Relaxed point defects in BPd9Zn3 (P-3m1)

Each is one defect in a periodic cell, named by the atoms that it adds and removes. Nearby atoms may have rearranged, and its site needn't be the most stable one. Unless it was free, the lattice is the bulk crystal's, which may come from another functional.

One Zn vacancy (B6Pd54Zn17), relaxed in r2SCAN:
77
Lattice="-8.3756 -4.8357 0 8.3756 -4.8357 0 0 0 13.6904" pbc="T T T"
B -2.793 -4.835 0.002
B 2.793 -4.835 0.002
B 0 -0.002 0.002
Zn -2.785 -8.056 1.199
Zn 2.785 -8.056 1.199
Pd 0 -8.022 1.19
Pd -4.227 -5.655 1.184
Pd -1.364 -5.66 1.19
Pd 1.364 -5.66 1.19
Pd 4.227 -5.655 1.184
Pd -2.799 -3.183 1.184
Zn 0 -3.232 1.199
Pd 2.799 -3.183 1.184
Pd -1.427 -0.833 1.184
Pd 1.427 -0.833 1.184
Zn 0 -9.652 3.433
Pd -1.4 -7.256 3.422
Pd 1.4 -7.256 3.422
Pd -4.185 -7.25 3.419
Pd 4.185 -7.25 3.419
Pd -5.588 -4.835 3.419
Zn -2.775 -4.845 3.433
Pd 0 -4.831 3.422
Zn 2.775 -4.845 3.433
Pd 5.588 -4.835 3.419
Pd -1.398 -2.422 3.419
Pd 1.398 -2.422 3.419
Zn -2.792 -1.612 5.649
Zn 2.792 -1.612 5.649
Pd -2.808 -6.501 5.658
Pd 2.808 -6.501 5.658
Pd -6.926 -4.017 5.658
Pd -4.204 -4.021 5.653
Pd -1.358 -3.989 5.658
Pd 1.358 -3.989 5.658
Pd 4.204 -4.021 5.653
Pd 6.926 -4.017 5.658
Pd 0 -1.63 5.653
B 0 -9.632 6.837
B -2.758 -4.855 6.837
B 2.758 -4.855 6.837
Zn -2.78 -8.052 8.021
Zn 2.78 -8.052 8.021
Pd -6.945 -5.656 8.02
Pd -4.217 -5.665 8.02
Pd 4.217 -5.665 8.02
Pd 6.945 -5.656 8.02
Pd -2.786 -3.187 8.02
Zn 0 -3.238 8.021
Pd 2.786 -3.187 8.02
Pd 0 -8.025 8.066
Pd -1.366 -5.659 8.066
Pd 1.366 -5.659 8.066
Pd -1.398 -7.255 10.284
Pd 1.398 -7.255 10.284
Pd -5.581 -4.836 10.26
Zn -2.792 -4.836 10.268
Pd 0 -4.833 10.284
Zn 2.792 -4.836 10.268
Pd 5.581 -4.836 10.26
Pd -4.186 -2.421 10.26
Pd -1.394 -2.415 10.26
Pd 1.394 -2.415 10.26
Pd 4.186 -2.421 10.26
Zn 0 0 10.268
Pd -2.797 -6.488 12.511
Pd 2.797 -6.488 12.511
Zn 0 -6.448 12.51
Pd -6.942 -4.014 12.511
Pd -4.221 -4.011 12.501
Pd -1.363 -4.005 12.511
Pd 1.363 -4.005 12.511
Pd 4.221 -4.011 12.501
Pd 6.942 -4.014 12.511
Zn -2.792 -1.612 12.498
Pd 0 -1.65 12.501
Zn 2.792 -1.612 12.498
